Relaxed surfaces of Li4Mn2V3Sb3O16 (Cm)

Miller indices refer to the conventional cell with roughly a = 10.7 Å, b = 6.2 Å, c = 10.0 Å, beta = 90.2°. A slab's termination, or an adsorbate's site, needn't be the most stable one. Unless it was free, the lattice is the bulk crystal's, which may come from another functional.

A (010) slab with O2H added as an adsorbate (1 H, 16 Li, 8 Mn, 66 O, 12 Sb and 12 V atoms, net moment 1 μB), relaxed in r2SCAN+U with the first 34 atoms held:
115
Lattice="9.8824 0 0 0.0221 10.5467 0 0 0 27.0163" pbc="T T F"
O 1.23 0.603 5.41
O 3.066 2.619 6.158
Sb 7.163 4.036 6.17
O 5.944 1.105 6.391
Li 9.477 0.734 6.532
O 8.337 2.542 6.503
V 2.188 1.285 6.57
Li 4.905 10.292 7.382
O 3.069 0.05 7.564
V 6.939 1.441 7.626
Sb 1.825 8.575 7.629
Li 3.738 3.523 7.743
O 5.936 3.474 7.703
O 8.082 4.988 7.706
O 0.958 1.674 7.814
O 5.853 8.629 7.807
O 8.13 10.507 7.757
O 3.369 5.455 8.044
O 0.831 6.85 8.029
Mn 9.724 3.293 8.082
Li 8.906 6.708 8.064
Mn 4.761 6.996 8.147
O 3.089 7.839 9.007
Sb 7.089 9.452 9.044
O 5.961 0.582 9.068
V 2.1 5.989 9.119
O 0.978 9.639 9.065
O 8.042 2.621 9.187
V 2.054 0.726 9.277
Sb 6.958 4.207 9.27
O 3.184 2.459 9.37
O 0.997 4.359 9.353
O 5.987 5.906 9.437
O 8.14 7.808 9.376
O 3.15 0.066 10.718
Mn 4.76 1.471 10.669
Li 8.83 1.617 10.742
O 3.054 5.115 10.739
O 1.098 6.762 10.745
Mn 0.102 8.618 10.7
Li 3.625 8.74 10.714
O 5.983 8.684 10.709
O 8.19 10.22 10.673
O 0.961 1.724 10.758
Sb 2.113 3.353 10.783
O 5.875 3.53 10.798
O 8.06 5.072 10.76
Li 9.88 5.228 10.783
V 7.081 6.918 10.796
Li 4.807 5.233 10.859
O 3.238 2.44 12.132
O 8.127 7.877 12.133
O 1.008 4.337 12.16
O 5.998 5.931 12.191
V 2.049 6.06 12.238
Sb 7.066 9.543 12.162
O 6.003 0.67 12.299
V 2.076 0.761 12.263
O 8.116 2.609 12.372
Sb 7.039 4.251 12.358
O 3.227 7.672 12.395
O 1.015 9.572 12.368
O 5.892 8.824 13.699
O 8.075 10.366 13.729
Li 4.836 10.521 13.655
O 1.1 1.481 13.774
V 7.064 1.653 13.75
Mn 0.067 3.271 13.799
O 5.949 3.423 13.799
O 8.163 4.972 13.808
O 3.183 5.286 13.847
Mn 4.862 6.833 13.846
O 1 6.944 13.795
Li 8.813 6.885 13.785
Sb 2.131 8.637 13.759
O 3.088 10.367 13.781
Li 9.897 10.511 13.756
Li 3.685 3.344 13.855
O 5.977 0.635 15.059
O 8.114 2.582 15.144
V 2.128 5.924 15.115
O 3.233 7.679 15.103
O 1.003 9.588 15.139
O 8.037 7.884 15.245
O 1.015 4.36 15.349
Sb 6.998 9.491 15.263
V 2.07 0.689 15.419
O 5.956 5.904 15.419
Sb 7.072 4.248 15.465
O 3.107 2.507 15.592
Mn 9.686 8.519 16.427
O 3.272 0.07 16.464
O 0.761 1.591 16.45
Mn 4.794 1.6 16.515
O 1.008 6.921 16.54
Li 8.747 1.505 16.67
O 5.827 3.432 16.699
O 8.241 10.193 16.713
O 8.107 5.266 16.765
O 3.026 5.376 16.795
Li 3.818 8.764 16.788
Sb 1.765 3.275 16.858
V 6.926 6.775 16.95
O 5.993 8.786 16.85
Li 4.855 5.072 17.042
H 6.772 2.626 17.803
V 2.142 6.58 17.862
O 8.31 7.789 17.933
O 6.114 0.868 17.995
Li 9.349 6.053 18.073
O 5.866 6.347 18.096
O 7.222 1.82 18.197
O 3 7.907 18.303
Sb 7.235 9.51 18.369
O 1.178 5.908 19.017

A (010) slab (16 Li, 8 Mn, 64 O, 12 Sb and 12 V atoms), relaxed in r2SCAN+U with the first 34 atoms held:
112
Lattice="9.8824 0 0 0.0221 10.5467 0 0 0 27.0163" pbc="T T F"
O 1.23 0.603 5.41
O 3.066 2.619 6.158
Sb 7.163 4.036 6.17
O 5.944 1.105 6.391
Li 9.477 0.734 6.532
O 8.337 2.542 6.503
V 2.188 1.285 6.57
Li 4.905 10.292 7.382
O 3.069 0.05 7.564
V 6.939 1.441 7.626
Sb 1.825 8.575 7.629
Li 3.738 3.523 7.743
O 5.936 3.474 7.703
O 8.082 4.988 7.706
O 0.958 1.674 7.814
O 5.853 8.629 7.807
O 8.13 10.507 7.757
O 3.369 5.455 8.044
O 0.831 6.85 8.029
Mn 9.724 3.293 8.082
Li 8.906 6.708 8.064
Mn 4.761 6.996 8.147
O 3.089 7.839 9.007
Sb 7.089 9.452 9.044
O 5.961 0.582 9.068
V 2.1 5.989 9.119
O 0.978 9.639 9.065
O 8.042 2.621 9.187
V 2.054 0.726 9.277
Sb 6.958 4.207 9.27
O 3.184 2.459 9.37
O 0.997 4.359 9.353
O 5.987 5.906 9.437
O 8.14 7.808 9.376
O 3.149 0.072 10.726
Mn 4.753 1.48 10.664
Li 8.842 1.611 10.732
O 3.066 5.1 10.729
O 1.117 6.772 10.719
Mn 0.133 8.6 10.699
Li 3.612 8.739 10.712
O 5.982 8.676 10.709
O 8.186 10.219 10.682
O 0.962 1.722 10.757
Sb 2.107 3.359 10.777
O 5.885 3.525 10.806
O 8.067 5.069 10.762
Li 9.892 5.255 10.779
V 7.083 6.911 10.793
Li 4.812 5.227 10.875
O 3.233 2.446 12.129
O 0.993 4.334 12.145
O 8.126 7.866 12.146
O 6.014 5.923 12.205
Sb 7.066 9.523 12.156
O 6.002 0.649 12.312
V 2.079 0.773 12.262
V 2.092 6.046 12.255
O 8.115 2.592 12.371
Sb 7.055 4.249 12.361
O 3.244 7.72 12.387
O 1.003 9.607 12.371
Li 4.823 10.497 13.645
V 7.072 1.637 13.724
Sb 2.117 8.631 13.74
O 5.896 8.798 13.709
Li 9.902 10.528 13.738
O 1.106 1.498 13.799
Mn 0.121 3.327 13.815
O 5.973 3.402 13.808
Li 3.599 3.466 13.805
O 8.177 4.944 13.834
O 3.16 5.345 13.791
Li 8.853 6.884 13.783
O 0.972 6.995 13.759
O 8.077 10.342 13.755
O 3.075 10.373 13.788
Mn 4.764 6.752 13.855
O 5.974 0.631 15.078
O 8.131 2.533 15.139
O 3.194 7.733 15.146
V 2.064 5.999 15.241
Sb 6.968 9.478 15.246
O 1.007 9.632 15.164
O 8.053 7.892 15.331
V 2.088 0.714 15.398
O 5.975 5.854 15.449
O 3.077 2.567 15.512
Sb 7.082 4.178 15.473
O 0.966 4.365 15.452
Li 8.897 1.428 16.448
Mn 4.751 1.724 16.366
Mn 9.735 8.565 16.435
O 3.358 0.182 16.469
O 0.822 1.572 16.491
O 5.845 3.355 16.708
O 0.972 6.948 16.704
O 8.124 5.234 16.76
O 5.946 8.747 16.813
Li 3.751 8.797 16.77
O 8.091 10.26 16.808
Sb 1.811 3.301 16.888
V 6.953 6.713 16.892
O 3.083 5.327 16.954
Li 4.896 5.017 17.133
V 2.205 6.564 17.948
Li 9.493 6.005 17.991
O 8.349 7.816 18.014
O 5.957 6.374 18.125
Sb 7.173 9.31 18.347
O 3.086 7.899 18.357
O 1.249 5.885 19.112
